Relaxed surfaces of Na3SbO (Cmc21)

Miller indices refer to the conventional cell with roughly a = 7.2 Å, b = 24.1 Å, c = 7.3 Å. A slab's termination, or an adsorbate's site, needn't be the most stable one. Unless it was free, the lattice is the bulk crystal's, which may come from another functional.

A (101) slab (90 Na, 30 O and 30 Sb atoms), relaxed in r2SCAN+rVV10 with the first 60 atoms held:
150
Lattice="10.2358 0 0 0 24.1084 0 0 0 27.9055" pbc="T T F"
O 2.504 17.969 12.105
O 7.622 18.193 12.105
Na 7.59 15.936 12.38
Na 2.472 20.227 12.38
Na 2.533 0.054 12.542
Na 10.134 1.823 12.511
Na 7.444 3.882 12.528
O 5.038 4.206 12.533
O 10.156 7.848 12.533
Na 2.326 8.172 12.528
Na 5.016 10.231 12.511
Na 7.651 12.001 12.542
Sb 10.155 14.009 12.532
Na 10.154 18.038 12.531
Na 5.036 18.124 12.531
Sb 5.037 22.153 12.532
Na 5.156 1.919 12.65
Na 2.766 3.785 12.559
O 2.052 5.915 12.562
O 7.17 6.139 12.562
Na 7.883 8.269 12.559
Na 0.038 10.135 12.65
Na 2.489 12.108 12.586
Sb 5.089 13.949 12.583
Sb 10.207 22.213 12.583
Na 7.607 24.055 12.586
Sb 0.102 5.907 12.713
Sb 5.22 6.147 12.713
Na 2.508 15.839 12.819
Na 7.626 20.323 12.819
O 10.206 5.915 14.664
O 5.088 6.139 14.664
Na 5.057 3.882 14.939
Na 10.175 8.172 14.939
Na 10.191 0.054 15.145
Sb 2.555 1.895 15.142
Sb 7.622 1.955 15.091
Na 7.621 5.984 15.09
Na 2.503 6.07 15.09
Sb 2.504 10.099 15.091
Sb 7.673 10.159 15.142
Na 5.073 12.001 15.145
Na -0.001 12.108 15.101
Na 7.6 13.877 15.069
Na 0.232 15.839 15.118
Na 4.91 15.936 15.086
O 2.504 16.26 15.091
O 9.754 17.969 15.121
O 4.636 18.193 15.121
O 7.622 19.902 15.091
Na 10.028 20.227 15.086
Na 5.35 20.323 15.118
Na 2.482 22.286 15.069
Na 5.117 24.055 15.101
Na 2.623 13.973 15.208
Na 7.741 22.189 15.208
Sb 7.805 17.961 15.272
Sb 2.687 18.201 15.272
Na 10.211 3.785 15.378
Na 5.093 8.269 15.378
Na 2.354 4.016 7.541
O 10.16 4.136 7.491
O 5.042 7.918 7.491
Na 7.472 8.038 7.541
Na 7.862 3.863 7.556
Sb 5.133 5.969 7.641
Sb 0.015 6.085 7.641
Na 2.744 8.191 7.556
Na 0.011 1.948 7.79
Na 5.129 10.106 7.79
O 7.055 5.873 7.863
O 1.937 6.181 7.863
Na 5.02 0.513 9.507
O 4.74 5.889 9.548
O 9.858 6.165 9.548
Na 10.138 11.541 9.507
Sb 7.732 1.771 9.936
Sb 2.39 1.886 9.906
Na 10.118 3.941 9.918
Na 5 8.113 9.918
Sb 7.508 10.168 9.906
Sb 2.614 10.283 9.936
Na 5.463 15.935 10.015
Na 10.08 16.064 10.004
O 7.721 16.197 10
O 2.603 19.965 10
Na 4.963 20.099 10.004
Na 0.345 20.228 10.015
Na 2.481 5.973 10.116
Na 7.599 6.081 10.116
Na 5.036 3.773 10.215
Na 10.154 8.281 10.215
Na 5.134 12.065 10.153
Na 7.854 13.939 10.239
O 4.666 17.939 10.247
Sb 2.731 18.009 10.172
Sb 7.848 18.154 10.172
O 9.784 18.223 10.247
Na 2.736 22.223 10.239
Na 0.016 24.098 10.153
Na 2.354 13.639 10.3
Na 7.472 22.524 10.3
O 7.674 17.969 17.226
O 2.556 18.194 17.226
Na 5.165 17.964 17.406
Na 0.048 18.198 17.406
Na 2.399 3.889 17.497
O 7.324 5.889 17.538
O 2.206 6.165 17.538
Na 7.517 8.165 17.497
Sb 5.169 14.156 17.469
Sb 0.051 22.007 17.469
Sb 0.018 13.952 17.58
Na 2.51 15.894 17.581
Na 7.628 20.269 17.581
Sb 5.136 22.21 17.58
Na 7.663 0.036 17.659
Na 4.859 1.723 17.658
Na 8.033 3.729 17.707
O 0.045 4.251 17.652
O 5.163 7.803 17.652
Na 2.915 8.325 17.707
Na 9.977 10.331 17.658
Na 2.545 12.018 17.659
Sb 5.385 5.86 17.81
Sb 0.267 6.194 17.81
Na 7.77 15.822 18.04
Na 2.653 20.341 18.04
Na 0.259 1.845 18.058
Na 5.377 10.209 18.058
Na 7.628 12.42 18.305
Na 2.51 23.742 18.305
O 5.384 5.837 19.768
O 0.267 6.217 19.768
Na 2.81 5.683 19.882
Na 7.928 6.372 19.882
Sb 2.876 2.281 20.094
Na 0.098 3.996 20.076
Na 5.216 8.059 20.076
Sb 7.994 9.773 20.094
Na 3.965 13.179 20.063
Na 9.083 22.984 20.063
Sb 8.035 1.779 20.273
Sb 2.917 10.275 20.273
Na 5.29 0.222 20.457
Na 0.172 11.832 20.457
Na 5.549 3.737 20.695
Na 0.431 8.317 20.695
Na 0.531 1.416 21.747
Na 5.649 10.639 21.747

A (110) slab (36 Na, 12 O and 12 Sb atoms), relaxed in r2SCAN+rVV10 with the first 28 atoms held:
60
Lattice="7.2739 0 0 0 12.5805 0 0 0 29.6492" pbc="T T F"
Na 7.13 1.747 11.896
Sb 3.596 1.816 11.917
Na 1.594 8.316 12.088
Na 5.565 8.386 12.191
Sb 0.144 5.66 13.065
Na 3.522 5.816 13.112
Na 5.387 12.005 13.114
Na 1.75 12.108 13.145
O 7.161 7.52 13.621
Na 5.231 3.174 14.31
Na 0.054 9.711 14.275
Sb 3.523 9.676 14.265
Na 1.928 3.059 14.358
O 1.423 5.244 14.485
O 5.06 5.275 15.164
Na 1.594 7.345 15.339
Na 5.565 7.46 15.291
Na 3.691 0.808 15.374
Sb 7.16 0.843 15.384
O 3.524 3 16.028
Na 7.159 4.703 16.537
Na 5.387 10.992 16.504
Na 1.75 11.095 16.535
Sb 3.781 4.859 16.584
Na 1.928 2.133 17.458
Na 5.231 2.203 17.561
Sb 7.233 8.704 17.732
Na 3.493 8.773 17.753
Na 2.472 3.996 7.52
Na 5.535 5.311 7.48
Na 6.506 9.3 8.442
O 5.634 7.309 8.504
Sb 7.181 3.09 8.604
O 3.614 5.284 8.876
Na 1.636 0.775 9.51
Na 5.46 0.76 9.464
Sb 4.016 7.056 9.568
Na 7.159 6.325 9.933
Na 5.032 4.174 10.478
Na 2.097 4.274 10.487
Sb 7.235 10.907 10.823
Na 3.463 10.801 10.982
O 4.932 6.434 11.176
O 1.446 6.099 11.669
O 5.083 4.42 17.98
O 1.295 4.086 18.473
Na 7.1 12.299 18.667
Sb 3.598 12.193 18.826
Na 5.734 6.246 19.162
Na 1.395 6.345 19.171
Na 3.522 4.194 19.716
Sb 0.379 3.463 20.081
Na 5.273 9.744 20.139
Na 1.823 9.759 20.186
O 7.251 5.235 20.774
Sb 3.544 7.429 21.045
O 1.997 3.21 21.145
Na 2.869 1.219 21.207
Na 6.109 6.523 22.13
Na 1.898 5.208 22.169

A (111) slab (54 Na, 18 O and 18 Sb atoms), relaxed in r2SCAN+rVV10 with the first 37 atoms held:
90
Lattice="10.2358 0 0 2.5334 12.3228 0 0 0 29.6824" pbc="T T F"
Na 2.533 0.067 11.923
Na 10.14 12.276 11.944
Na 10.134 1.804 12.26
Na 5.156 1.869 12.416
Na 2.766 3.713 12.715
Na 7.444 3.815 12.704
O 5.038 4.131 12.777
O 2.052 5.797 13.16
O 7.17 6.016 13.206
Sb 10.338 5.757 13.307
Sb 5.22 5.992 13.356
O 10.156 7.693 13.533
Na 2.326 8.012 13.595
Na 7.883 8.1 13.646
Na 5.016 10.029 14.006
Na 10.274 9.907 14.122
Na 7.651 11.754 14.404
Na 2.489 11.849 14.47
Sb 2.555 1.328 14.849
Sb 7.622 1.398 14.811
Na 5.057 3.314 15.063
O 10.206 5.36 15.217
O 5.088 5.579 15.263
Na 10.211 3.128 15.472
Na 7.621 5.339 15.647
Na 2.503 5.423 15.665
Na 10.175 7.511 15.954
Na 5.093 7.515 16.404
Sb 2.504 9.364 16.503
Sb 7.673 9.412 16.565
Na 10.235 11.327 16.929
Na 5.073 11.213 16.951
Na 5.067 0.741 17.266
Na 10.325 0.807 17.422
Na 7.935 2.651 17.721
Na 2.377 2.752 17.711
O 10.207 3.068 17.783
Na 10.262 2.873 7.662
Na 7.874 4.749 7.8
Na 2.357 4.923 7.847
O 10.161 5.069 7.801
Sb 5.139 6.795 8.334
Sb 10.256 6.939 8.367
O 7.061 6.645 8.482
O 5.073 8.744 8.546
Na 7.441 8.82 8.544
O 1.942 6.962 8.602
Na 2.807 8.955 8.613
Na 5.012 1.001 9.188
Na 5.17 10.898 9.212
Na 10.085 11.233 9.315
Na 10.259 0.526 9.554
Sb 7.73 2.281 9.755
Sb 2.397 2.408 9.761
Na 10.124 4.386 10.157
O 4.793 6.379 10.206
O 9.839 6.621 10.24
Na 5.041 4.159 10.41
Na 2.514 6.387 10.781
Na 7.572 6.43 10.754
Na 5.035 8.511 10.96
Sb 7.609 10.514 11.238
Na 10.126 8.525 11.369
Sb 2.49 10.434 11.395
O 7.222 4.74 18.054
O 2.134 4.978 18.109
Sb 5.275 4.667 18.268
Sb 10.429 4.926 18.378
O 5.084 6.596 18.515
Na 7.458 6.967 18.467
Na 2.84 7.084 18.678
Na 9.928 9.094 19.102
Na 5.318 8.879 19.431
Na 2.535 10.678 19.376
Sb 2.626 0.496 19.718
Sb 7.75 0.22 19.798
Na 10.213 2.194 20.15
O 5.169 4.228 20.173
Na 7.589 10.981 20.222
Na 2.665 4.145 20.342
O 10.435 4.498 20.289
Na 7.843 4.655 20.422
Na 5.299 2.001 20.599
Na 5.137 6.338 20.958
Sb 7.921 7.972 21.33
Na 10.566 6.419 21.609
Sb 2.822 8.424 21.582
Na 3.683 11.429 21.991
Na 10.343 9.947 22.119
Na 5.559 8.617 23.064

A (131) slab (54 Na, 18 O and 18 Sb atoms), relaxed in r2SCAN+rVV10 with the first 35 atoms held:
90
Lattice="10.2358 0 0 -2.6356 14.291 0 0 0 27.7415" pbc="T T F"
Na 5.156 1.598 11.727
Na 2.452 6.465 11.652
Na 7.57 6.538 11.698
Na 5.105 11.278 11.823
Na -0.153 11.433 11.758
Na 2.766 3.221 12.653
Na 7.444 3.319 12.678
Na 5.006 8.392 12.7
Na 2.482 12.909 12.735
Na 7.556 12.976 12.83
O 5.038 3.59 12.857
Na -0.076 8.238 13.122
Sb 2.555 0.239 13.816
Sb 7.622 0.318 13.805
O 2.052 5.016 13.799
Sb 0.102 4.928 13.923
O 7.17 5.205 13.919
Sb 7.57 9.936 13.863
Sb 2.504 9.959 13.939
Sb 5.22 5.13 14.051
Na 5.057 2.024 14.712
O -0.08 6.662 14.813
Na -0.096 11.511 14.93
Na -0.025 1.707 15.03
Na 2.326 6.938 14.983
Na 5.066 11.625 14.95
Na 7.883 7.003 15.062
O -0.03 3.887 15.572
O 5.088 4.076 15.693
Na 2.431 13.134 15.875
Na 7.621 3.716 15.969
Na 2.503 3.789 16.015
Na 7.689 13.14 16.043
Na 0.038 8.529 16.14
Na 5.016 8.684 16.075
Na -0.011 4.208 7.65
Na -0.089 14.203 7.81
Na 4.921 14.162 7.802
Na 5.042 1.946 8.415
Na 7.865 5.996 8.419
Na 2.362 6.091 8.454
O -0.076 6.257 8.48
Na -0.066 11.044 8.489
Na 4.965 11.037 8.734
Na -0.052 1.375 8.793
Sb 2.403 12.886 9.306
Sb 7.702 2.983 9.399
Sb 2.396 3.051 9.402
Sb 7.617 12.704 9.395
Sb 5.128 7.692 9.575
Sb 0.051 7.824 9.645
O 7.057 7.572 9.697
O 1.975 7.795 9.823
O 4.995 9.479 10.38
Na -0.124 4.789 10.509
Na 7.4 9.636 10.582
Na 7.648 0.024 10.722
Na 2.538 0.121 10.726
Na 5.023 4.491 10.686
Na 2.707 9.721 10.702
O 4.765 6.666 11.179
O -0.34 6.894 11.298
Na -0.061 1.648 11.867
Na 7.666 10.14 16.915
Na 7.984 0.451 16.976
Na 2.351 0.568 17.054
O 0.013 0.854 17.128
Na -0.085 5.586 17.148
Na 5.091 5.48 17.515
Na 2.497 10.173 17.451
O 7.229 2.318 17.979
Sb 2.535 7.094 17.954
Sb 5.285 2.079 18.131
Sb 5.169 11.723 18.07
Sb -0.09 11.825 18.126
Sb 7.64 7.316 18.197
Sb 0.103 2.336 18.446
O 2.074 2.343 18.492
O 5.024 3.764 19.01
Na 7.611 13.532 19.026
Na 2.901 4.318 19.338
Na 7.228 4.337 19.263
Na 0.161 8.39 19.317
Na 4.898 8.483 19.27
Na 2.607 12.93 19.365
O 5.262 0.873 19.668
Na 7.673 10.323 19.695
Na 2.963 0.922 20.037
Na 7.616 0.997 19.971
O 9.905 1.228 19.958
